Relaxed point defects in Sn2LuNbO6 (R3)

Each is one defect in a periodic cell, named by the atoms that it adds and removes. Nearby atoms may have rearranged, and its site needn't be the most stable one. Unless it was free, the lattice is the bulk crystal's, which may come from another functional.

One Nb vacancy (Lu7Nb6O42Sn14, net moment 1 μB), relaxed in r2SCAN:
69
Lattice="-2.7029 -7.8025 7.0856 -8.1086 -1.5605 -7.0856 0 0 -21.2568" pbc="T T T"
Sn -8.2 -4.557 -23.715
O -7.043 -3.152 -22.457
O -4.559 -1.578 -22.327
Nb -5.595 -3.276 -21.183
Lu -2.752 -1.539 -21.089
O -8.831 -6.364 -20.441
O -6.237 -1.651 -20.231
O -6.47 -4.458 -20.1
O -3.824 -3.089 -19.972
Sn -8.334 -4.745 -19.19
Sn -10.611 -9.268 -19.13
Sn -5.718 -3.084 -16.232
Sn -8.028 -7.692 -16.007
O -1.924 -2.927 -15.49
O -9.916 -7.642 -15.277
O -4.613 -7.634 -15.15
O -4.713 -4.732 -15.17
O -7.112 -6.108 -15.084
O -4.522 -1.639 -15.131
O -7.334 -2.788 -14.965
Lu -2.609 -4.728 -14.462
Nb -2.746 -1.524 -14.298
Nb -5.315 -6.222 -14.058
Lu -7.996 -4.47 -13.826
O -1.049 -1.581 -13.233
O -3.633 -6.171 -13.077
O -3.29 -3.111 -13.113
O -6.294 -7.593 -12.96
O -9.151 -6.254 -13.005
O -6.062 -4.689 -12.744
O -5.96 -1.67 -12.292
Sn -8.171 -7.859 -11.944
Sn -4.889 -3.22 -11.891
Sn -3.075 -2.159 -9.479
Sn -8.119 -1.704 -9.321
O -2.036 -0.544 -9.262
Sn -5.594 -6.149 -9.161
O -4.762 -1.649 -8.465
O -4.652 -7.872 -8.285
O -7.329 -3.444 -8.181
O -1.951 -3.305 -8.197
O -4.389 -4.734 -8.092
O -7.376 -6.271 -7.973
Lu -2.728 -7.774 -7.216
Lu -5.494 -3.115 -7.031
Nb -8.103 -4.771 -6.941
Nb -2.714 -4.619 -6.942
Lu -8.358 -8.087 -6.742
O -6.154 -1.334 -6.076
O -6.214 -7.955 -6.006
O -3.527 -6.177 -5.978
O -6.477 -4.751 -5.873
O -3.596 -3.247 -5.914
O -1.225 -1.527 -5.947
O -9.097 -6.164 -5.799
Sn -2.968 -1.344 -4.949
Sn -5.363 -6.364 -4.843
Sn -2.676 -4.568 -2.236
O -7.525 -6.334 -1.553
O -9.815 -7.967 -1.272
O -4.323 -4.476 -0.862
O -1.79 -3.213 -0.878
O -2.18 -6.052 -0.796
Nb -7.893 -7.689 -0.358
Lu -3.741 -7.764 -0.343
O -6.24 -7.915 0.522
Sn -2.967 -4.851 0.847
O -0.746 -1.599 1.12
O -3.719 -6.492 1.451
